Relaxed structures: amorphous Ge34Sb15Te51

A learned potential made each cell by melting and quenching, and DFT then relaxed it at 0 K.

A cell of the glass, with its volume free (Ge33Sb14Te49), relaxed in r2SCAN+rVV10:
96
Lattice="14.4032 0 0 0 14.4032 0 0 0 14.4032" pbc="T T T"
Ge 1.981 6.947 0.18
Ge 1.315 10.672 0.333
Te 9.779 6.271 0.432
Ge 12.812 5.825 0.499
Ge 10.892 13.047 0.515
Te 7.159 10.52 0.655
Te 2.851 12.842 1.177
Te 5.225 7.494 1.329
Te 0.902 4.661 1.4
Sb 11.539 3.105 1.464
Ge 8.613 12.614 1.631
Te 6.51 14.22 1.771
Te 7.138 3.776 2.158
Sb 4.451 4.722 2.16
Te 11.093 8.994 2.227
Sb 7.864 8.331 2.575
Ge 5.097 11.862 2.67
Te 12.756 12.464 2.882
Te 9.892 1.268 2.979
Te 3.432 1.835 2.985
Te 13.659 1.917 3.142
Ge 0.499 9.683 3.323
Te 3.29 9.575 3.586
Te 11.246 5.13 4.043
Ge 8.73 11.852 3.984
Ge 1.765 14.147 3.998
Ge 11.019 10.847 4.087
Ge 6.8 10.314 4.161
Sb 5.81 1.089 4.427
Ge 12.012 0.136 4.456
Te 0.236 7.326 4.716
Te 3.932 5.644 4.772
Ge 9.675 3.19 4.946
Te 4.238 13.112 4.984
Te 7.97 6.479 5.109
Sb 13.364 3.735 5.446
Ge 7.224 3.922 5.409
Te 0.324 11.242 5.647
Te 8.478 13.816 5.72
Te 11.146 8.687 5.761
Sb 2.234 3.375 5.85
Ge 5.709 7.464 6.141
Te 0.588 0.813 6.287
Sb 2.987 10.418 6.29
Te 11.334 2.073 6.804
Te 7.041 10.077 6.824
Ge 13.878 8.761 6.909
Te 4.443 2.102 7.174
Te 2.309 7.785 7.228
Ge 9.571 9.432 7.744
Ge 2.918 14.329 7.767
Te 10.005 5.586 8.042
Te 13.599 5.689 8.052
Ge 8.117 12.572 8.129
Sb 7.643 4.023 8.22
Te 10.797 11.773 8.35
Sb 1.855 4.733 8.507
Te 5.887 6.211 8.649
Te 5.213 12.993 8.699
Ge 11.755 3.776 9.017
Te 8.47 0.757 9.418
Ge 8.098 7.95 9.361
Te 0.709 11.088 9.446
Te 3.752 8.813 9.516
Te 0.563 2.591 9.988
Te 12.925 14.301 9.993
Ge 2.511 0.832 10.073
Te 11.78 8.303 10.154
Ge 6.129 0.264 10.533
Te 7.34 10.079 10.764
Sb 4.558 2.432 10.856
Ge 9.858 2.749 10.953
Sb 9.807 6.506 10.997
Ge 1.558 9.024 10.997
Ge 10.726 10.86 10.963
Ge 13.119 11.86 10.977
Ge 4.249 11.504 11.084
Ge 14.335 6.884 11.337
Ge 2.296 13.223 11.552
Ge 11.337 0.895 11.86
Te 2.398 5.643 12.215
Te 12.706 4.634 12.435
Te 9.732 13.288 12.405
Te 6.004 13.079 12.726
Sb 8.421 8.488 12.97
Sb 0.807 3.339 13.107
Sb 6.058 6.657 13.096
Te 3.238 9.697 13.066
Te 0.189 12.613 13.13
Te 8.353 2.463 13.182
Ge 3.644 14.102 13.435
Te 4.128 2.265 13.681
Te 13.964 8.131 13.772
Te 12.817 1.162 14.068
Ge 7.737 4.808 14.18
Te 11.074 10.417 14.231

A cell of the glass, with its volume free (Ge34Sb16Te52), relaxed in r2SCAN+rVV10:
102
Lattice="14.88 0 0 0 14.88 0 0 0 14.88" pbc="T T T"
Te 8.392 9.099 0.283
Te 14.831 6.284 0.477
Te 3.502 6.394 0.624
Te 2.198 10.022 0.774
Te 11.216 5.314 1.119
Te 7.297 5.372 1.137
Ge 6.402 10.712 1.148
Ge 10.491 10.663 1.059
Sb 2.866 3.577 1.181
Te 1.898 14.255 1.309
Sb 6.878 14.723 1.671
Ge 12.838 7.355 1.945
Te 13.764 1.632 2.043
Ge 3.545 12.244 2.057
Te 9.163 1.789 2.405
Ge 5.421 6.608 2.358
Ge 1.614 6.814 2.484
Te 8.035 12.256 2.599
Sb 9.138 6.903 2.673
Ge 5.656 8.996 2.881
Te 13.469 12.291 2.956
Ge 1.401 9.248 3.152
Ge 0.105 14.491 3.167
Ge 11.738 4.296 3.557
Te 5.275 14.189 4.022
Sb 3.662 1.645 4.069
Ge 12.012 1.811 4.078
Te 11.35 9.293 4.249
Te 6.013 3.149 4.424
Ge 4.74 5.446 4.442
Te 2.164 5.113 4.475
Te 13.594 5.966 4.47
Te 3.667 9.442 4.529
Te 10.441 13.631 4.653
Te 9.554 5.143 4.83
Te 7.446 8.337 4.765
Sb 14.31 10.536 5.039
Sb 8.24 0.475 5.589
Sb 0.45 14.835 5.886
Te 13.881 2.608 6.02
Ge 10.266 11.182 5.957
Te 1.726 12.086 6.009
Ge 11.783 7.288 6.15
Ge 12.591 14.07 6.233
Sb 5.497 7.002 6.49
Te 3.007 1.189 6.779
Te 9.854 2.353 7.008
Ge 4.833 13.032 7.104
Te 6.018 10.538 7.249
Sb 7.351 4.959 7.342
Te 12.562 11.681 7.407
Te 13.915 8.462 7.615
Ge 12.201 1.264 7.65
Te 7.147 14.294 8.018
Te 1.292 4.905 8.125
Sb 8.431 11.482 8.273
Te 9.752 8.681 8.371
Te 5.348 3.371 8.547
Ge 1.071 11.881 8.76
Te 11.879 4.898 8.858
Ge 14.091 6.321 9
Te 0.125 14.508 9.122
Ge 3.677 6.127 9.168
Te 2.524 8.755 9.273
Ge 13.058 2.629 9.618
Sb 8.68 6.321 9.687
Te 3.55 12.668 9.68
Ge 0.567 3.218 9.989
Ge 4.823 10.075 10.001
Sb 2.294 1.178 10.078
Te 11.121 13.578 10.311
Ge 11.547 9.132 10.507
Te 6.229 7.282 10.611
Sb 9.228 2.546 10.803
Ge 8.682 14.668 11.066
Sb 6.398 3.109 11.2
Te 7.798 11.342 11.287
Te 5.638 0.384 11.404
Ge 10.498 11.284 11.521
Te 14.288 6.809 11.584
Te 3.395 5.43 11.774
Ge 13.432 14.161 11.771
Ge 0.935 4.676 11.946
Ge 1.928 8.51 11.965
Te 0.347 10.917 11.991
Te 12.724 1.934 12.127
Te 10.12 7.644 12.281
Ge 7.706 8.826 12.448
Ge 2.835 12.067 12.486
Te 4.364 9.884 12.764
Te 1.682 0.879 12.877
Te 8.993 3.315 13.508
Ge 4.242 0.584 13.629
Te 8.783 14.204 13.792
Ge 10.528 12.122 13.894
Sb 0.482 3.426 14.291
Te 12.668 13.531 14.441
Te 12.401 9.261 14.537
Ge 14.431 11.201 14.713
Te 4.991 13.055 14.666
Sb 10.561 1.361 14.866
Te 5.251 2.658 14.877

A cell of the glass, with its volume free (Ge33Sb14Te49), relaxed in r2SCAN+rVV10:
96
Lattice="14.4595 0 0 0 14.4595 0 0 0 14.4595" pbc="T T T"
Te 2.53 11.34 0.137
Sb 4.392 7.26 0.299
Te 7.625 3.347 0.392
Te 5.244 14.125 0.422
Te 9.027 12.25 0.49
Te 0.707 0.506 0.98
Te 11.128 1.073 0.961
Te 3.674 4.23 0.988
Te 13.773 4.188 1.182
Te 0.47 7.601 1.319
Ge 9.181 9.864 1.841
Ge 8.728 1.502 1.932
Ge 7.397 13.79 1.918
Ge 0.661 11.839 2.11
Ge 4.404 11.452 2.162
Te 6.981 6.799 2.394
Sb 11.385 13.046 2.418
Sb 2.896 1.065 2.821
Ge 13.466 1.854 2.836
Sb 5.759 4.259 2.985
Ge 1.311 4.941 2.987
Ge 1.312 9.516 2.954
Te 11.543 9.813 3.184
Te 3.878 9.076 3.314
Ge 7.142 9.982 3.333
Te 2.549 12.839 3.878
Ge 9.248 6.859 3.994
Ge 7.122 12.47 4.008
Te 13.422 13.802 4.338
Sb 8.871 2.025 4.605
Te 1.176 2.589 4.559
Te 9.57 13.59 4.692
Te 13.807 6.178 4.756
Te 5.296 1.277 4.88
Sb 11.574 3.029 4.936
Ge 0.539 8.455 5.013
Te 3.96 5.166 5.206
Te 8.33 9.036 5.566
Te 8.125 5.066 5.703
Ge 6.15 7.009 5.673
Ge 5.329 13.192 5.784
Ge 11.236 9.713 5.931
Ge 11.833 0.5 6.13
Te 13.889 10.52 6.191
Ge 4.552 3.066 6.708
Te 2.518 8.385 6.84
Te 11.566 7.328 7.325
Sb 10.754 4.111 7.565
Te 2.867 12.332 7.578
Sb 1.347 5.877 7.674
Te 10.24 11.462 7.7
Te 6.944 13.435 7.93
Te 13.841 14.281 8.082
Te 2.686 2.3 8.358
Te 9.804 1.575 8.518
Te 6.428 3.524 8.473
Te 6.076 7.037 8.461
Ge 0.791 9.79 8.539
Ge 13.898 7.548 8.688
Te 13.442 3.823 8.855
Ge 5.061 11.936 8.945
Ge 9.745 8.595 9.14
Ge 5.582 9.478 9.329
Sb 12.623 11.748 9.328
Sb 5.088 1.363 9.824
Sb 1.724 13.887 9.811
Sb 3.224 6.148 10.01
Ge 12.302 1.468 10.072
Ge 13.394 5.917 10.545
Te 9.124 6.222 10.522
Te 3.303 8.996 10.603
Ge 8.679 2.902 10.676
Te 11.811 9.158 10.871
Te 7.665 10.164 10.91
Te 11.125 13.407 11.101
Te 4.282 12.531 11.369
Te 7.725 0.484 11.64
Te 0.501 11.908 11.558
Te 0.153 1.62 11.808
Ge 11.23 5.578 11.866
Te 1.142 5.631 12.031
Te 4.23 2.798 12.153
Te 10.904 3.002 12.28
Te 5.976 6.216 12.562
Ge 10.542 10.69 12.703
Ge 6.568 12.096 12.845
Ge 7.478 8.312 12.91
Sb 13.356 13.752 12.959
Ge 6.198 1.661 13.409
Sb 1.998 8.553 13.517
Ge 13.317 8.284 13.618
Ge 9.648 8.721 14.048
Ge 1.184 2.896 14.137
Te 11.1 6.528 14.41
Te 5.895 9.836 14.42
Te 12.668 10.772 14.454

A cell of the glass, with its volume free (Ge35Sb16Te53), relaxed in r2SCAN+rVV10:
104
Lattice="14.8822 0 0 0 14.8822 0 0 0 14.8822" pbc="T T T"
Ge 9.92 14.068 0.095
Te 0.664 10.116 0.235
Ge 8.673 9.928 0.619
Te 3.206 6.725 0.748
Te 11.053 8.453 0.687
Te 1.073 2.993 0.82
Sb 0.517 14.425 0.907
Te 6.603 12.518 1.133
Sb 12.576 3.052 1.506
Te 8.627 5.126 1.662
Te 10.873 12.052 1.699
Te 2.832 12.856 1.691
Te 8.537 0.71 1.927
Sb 0.66 6.008 1.853
Te 5.069 3.514 2.254
Ge 9.988 2.887 2.383
Ge 5.062 14.314 2.645
Ge 2.673 2.108 3.001
Ge 10.428 7.157 3.045
Sb 12.207 14.272 3.141
Te 7.789 8.987 3.215
Ge 5.854 10.865 3.173
Te 12.547 5.433 3.262
Sb 5.161 6.175 3.436
Te 3.617 9.665 3.535
Te 0.485 8.286 3.572
Ge 8.935 12.694 3.632
Te 14.453 12.706 3.874
Te 11.82 9.575 4.187
Te 13.742 1.72 4.332
Te 1.363 4.231 4.295
Ge 6.369 2.586 4.476
Ge 0.99 0.096 4.568
Ge 9.38 10.456 4.864
Te 5.919 12.85 4.952
Ge 8.213 0.829 5.109
Te 10.008 2.926 5.126
Te 7.126 5.008 5.28
Ge 3.452 5.398 5.368
Ge 14.537 6.558 5.431
Te 10.709 13.662 5.547
Te 4.227 1.55 5.784
Ge 3.235 11.644 5.797
Ge 13.036 11.875 6.28
Ge 11.865 1.31 6.481
Te 0.611 10.445 6.64
Te 10.197 6.687 6.697
Te 2.167 7.263 6.671
Sb 12.459 8.321 6.68
Te 5.742 8.078 6.792
Ge 4.106 3.772 7.113
Ge 0.698 14.811 7.11
Sb 8.823 9.191 7.279
Te 13.369 3.787 7.386
Ge 4.718 10.404 7.587
Te 7.435 1.056 7.819
Te 2.765 13.531 8.196
Ge 0.297 2.113 8.349
Te 11.301 10.468 8.252
Te 13.506 13.722 8.284
Sb 6.448 4.205 8.422
Ge 9.975 1.183 8.497
Ge 2.219 3.623 8.686
Te 6.89 11.516 8.784
Ge 2.017 6.074 9.104
Ge 5.688 6.779 9.114
Ge 0.893 11.651 9.054
Te 14.592 7.326 9.315
Te 10.208 3.641 9.737
Te 3.271 10.083 9.778
Ge 12.797 3.973 9.975
Te 8.004 7.534 10.176
Te 3.19 2.07 10.513
Te 10.368 14.276 10.517
Te 13.92 1.74 10.774
Ge 5.514 3.252 10.841
Sb 3.631 7.344 10.834
Ge 7.285 9.952 10.911
Sb 13.503 10.01 11.137
Ge 13.303 6.132 11.255
Te 6.024 13.84 11.338
Te 11.416 7.92 11.543
Sb 8.247 4.567 11.844
Ge 11.104 1.61 12.037
Te 1.841 13.056 12.114
Te 1.572 4.762 12.306
Te 9.264 10.887 12.328
Ge 6.169 1.37 12.389
Ge 8.576 13.567 12.497
Te 5.425 5.232 12.596
Sb 0.985 9.059 12.565
Te 5.333 9.716 12.727
Te 12.751 12.199 12.745
Te 8.503 2.219 13.411
Sb 1.599 0.985 13.512
Sb 14.711 6.567 13.51
Te 11.938 4.337 13.885
Sb 4.327 12.885 13.871
Ge 0.136 12.407 14.037
Sb 9.824 6.211 14.087
Te 12.211 0.508 14.445
Ge 3.314 4.303 14.411
Te 4.347 0.893 14.474
Te 6.847 8.143 14.46

A cell of the glass, with its volume free (Ge33Sb14Te49), relaxed in r2SCAN+rVV10:
96
Lattice="14.5199 0 0 0 14.5199 0 0 0 14.5199" pbc="T T T"
Ge 2.955 7.82 0.104
Ge 2.431 10.281 0.135
Te 6.484 10.35 0.073
Ge 6.218 4.603 0.206
Ge 6.37 1.168 0.339
Te 13.505 3.254 0.312
Sb 11.05 0.028 0.406
Te 8.303 3.12 0.372
Te 12.683 7.526 0.919
Ge 9.879 6.886 1.067
Te 4.2 3.358 1.326
Te 6.672 6.834 1.341
Sb 4.372 11.438 1.606
Te 0.325 10.66 1.69
Ge 14.491 5.64 1.828
Ge 7.929 12.558 1.909
Ge 11.412 2.526 1.964
Ge 3.806 6.866 2.472
Te 2.082 14.483 2.519
Sb 11.43 10.483 2.617
Ge 1.15 2.524 2.723
Sb 13.925 13.568 2.7
Te 6.463 0.081 2.951
Te 9.034 8.972 2.983
Te 10.318 13.095 3.133
Ge 8.46 1.956 3.181
Te 4.727 9.325 3.562
Ge 4.687 4.525 3.713
Te 10.352 4.928 3.704
Te 13.316 1.686 3.938
Ge 12.9 5.576 3.913
Te 1.386 7.17 3.877
Ge 6.627 3.108 4.593
Sb 2.214 10.169 4.738
Te 2.678 3.166 4.961
Te 12.644 8.098 5.046
Te 13.778 12.014 5.127
Sb 9.792 7.492 5.403
Te 9.945 1.264 5.515
Te 3.381 12.768 5.57
Te 7.062 11.563 5.842
Ge 1.764 5.523 6.069
Te 13.752 4.329 6.199
Te 7.631 4.919 6.344
Ge 11.428 12.919 6.285
Te 5.767 1.386 6.509
Ge 10.12 3.784 6.765
Te 5.155 7.481 6.778
Ge 7.565 9.05 6.788
Sb 0.815 14.014 6.92
Sb 2.629 8.784 7.249
Ge 8.187 0.736 7.306
Ge 13.009 6.635 7.371
Te 11.308 10.46 7.609
Ge 7.819 12.9 7.928
Sb 3.906 11.326 8.009
Te 12.599 0.091 8.123
Te 10.685 6.393 8.543
Te 1.87 1.747 8.653
Sb 6.343 3.577 8.825
Te 1.215 11.957 8.825
Te 9.031 2.443 9.134
Te 3.275 4.954 9.127
Ge 9.372 11.367 9.076
Te 14.316 7.919 9.25
Ge 4.766 7.212 9.52
Te 7.776 9.366 9.471
Te 5.771 13.635 9.468
Ge 11.786 8.546 9.912
Ge 12.816 12.483 9.907
Te 13.552 4.079 10.521
Te 7.042 5.858 10.561
Ge 0.345 1.854 10.735
Te 4.077 9.946 11.109
Ge 3.765 0.743 11.217
Te 10.372 12.373 11.21
Ge 13.408 14.445 11.471
Te 6.054 2.188 11.657
Ge 3.03 4.75 11.768
Sb 6.129 11.903 11.804
Te 14.267 9.903 11.95
Te 11.11 1.204 12.115
Ge 5.464 4.678 12.359
Sb 2.104 11.708 12.366
Te 1.663 6.88 12.486
Ge 12.128 3.55 12.64
Te 2.085 2.32 12.749
Te 10.272 5.34 12.735
Ge 12.029 7.432 12.654
Sb 5.316 8.054 13.369
Te 9.76 8.728 13.402
Te 4.414 13.59 13.403
Te 0.02 13.892 13.775
Ge 13.449 11.366 13.981
Te 8.366 13.935 14.064
Sb 10.737 11.261 14.456

A cell of the glass, with its volume free (Ge35Sb16Te53), relaxed in r2SCAN+rVV10:
104
Lattice="14.9271 0 0 0 14.9271 0 0 0 14.9271" pbc="T T T"
Te 8.078 8.442 0.193
Ge 4.621 12.525 0.355
Te 5.597 4.938 0.592
Te 10.926 5.282 0.659
Ge 8.806 12.165 0.722
Ge 9.587 2.516 0.758
Te 5.745 0.661 0.937
Sb 13.491 0.768 0.901
Sb 2.852 4.383 1.108
Te 1.935 12.661 1.492
Te 8.499 14.834 1.548
Sb 5.907 9.095 1.928
Te 12.619 13.178 1.876
Te 2.375 7.673 2.02
Te 11.516 9.895 2.113
Sb 14.578 9.031 2.182
Te 14.622 4.66 2.412
Ge 6.341 3.077 2.48
Sb 9.597 7.536 2.463
Te 5.936 11.81 2.618
Te 11.649 2.174 2.711
Ge 3.138 0.469 3.004
Te 0.397 0.916 3.704
Ge 14.213 6.889 3.731
Te 8.149 5.119 3.815
Te 4.006 2.885 3.938
Ge 1.913 11.4 3.909
Sb 10.28 14.833 4.07
Te 8.089 9.232 4.27
Te 11.786 6.25 4.578
Sb 0.306 3.494 4.909
Ge 2.911 8.879 4.979
Te 3.42 13.356 5.086
Ge 6.768 14.668 5.077
Te 14.509 12.272 5.17
Te 8.556 1.758 5.326
Ge 7.281 6.98 5.349
Sb 12.325 3.326 5.627
Te 4.708 6.664 5.753
Te 0.837 7.194 5.792
Te 8.61 12.724 5.938
Ge 1.09 14.342 6.205
Te 12.305 0.359 6.381
Te 11.639 9.902 6.395
Sb 4.975 3.329 7.045
Ge 11.729 7.212 7.138
Ge 14.424 10.316 7.053
Te 5.111 0.468 7.162
Te 6.244 9.933 7.283
Te 2.619 10.484 7.348
Te 8.915 6.851 7.58
Te 2.291 2.85 7.888
Ge 10.417 0.917 8.154
Ge 9.467 13.551 8.248
Te 12.429 4.226 8.353
Ge 5.165 12.228 8.418
Sb 9.687 3.473 8.463
Ge 8.426 9.277 8.614
Ge 10.69 10.191 8.834
Sb 14.35 1.336 9.041
Ge 13.901 11.831 9.043
Sb 5.311 7.708 9.113
Te 0.846 13.704 9.221
Te 0.77 6.337 9.277
Ge 3.209 9.31 9.623
Te 6.062 3.906 9.69
Ge 6.558 0.948 9.861
Sb 11.371 12.481 9.916
Te 7.452 13.049 9.853
Ge 1.931 4.123 10.174
Te 11.953 0.621 10.345
Te 11.731 8.386 10.44
Ge 1.241 8.41 10.837
Te 7.315 8.797 10.884
Te 4.273 11.351 10.856
Te 4.365 0.377 11.291
Sb 10.067 3.154 11.379
Ge 4.063 4.263 11.438
Sb 14.424 10.442 11.382
Te 0.403 2.421 11.49
Ge 9.007 11.371 11.923
Te 8.265 1.024 12.05
Te 12.466 5.328 11.971
Te 4.675 6.729 12.132
Te 8.223 5.104 12.384
Sb 1.529 12.299 12.374
Ge 10.231 8.964 12.732
Ge 4.738 2.361 12.917
Ge 2.222 7.452 12.902
Te 14.137 13.874 12.992
Ge 10.394 6.404 13.251
Te 1.373 5.1 13.594
Te 7.108 12.399 13.565
Te 10.495 12.935 13.623
Te 11.459 1.598 13.893
Ge 7.057 2.72 14.02
Te 4.802 9.915 14.248
Ge 13.001 3.955 14.268
Ge 12.08 9.6 14.449
Ge 12.899 12.025 14.422
Te 2.916 1.726 14.737
Te 13.982 7.79 14.656
Ge 2.393 9.092 14.747
Ge 0.77 11.004 14.679
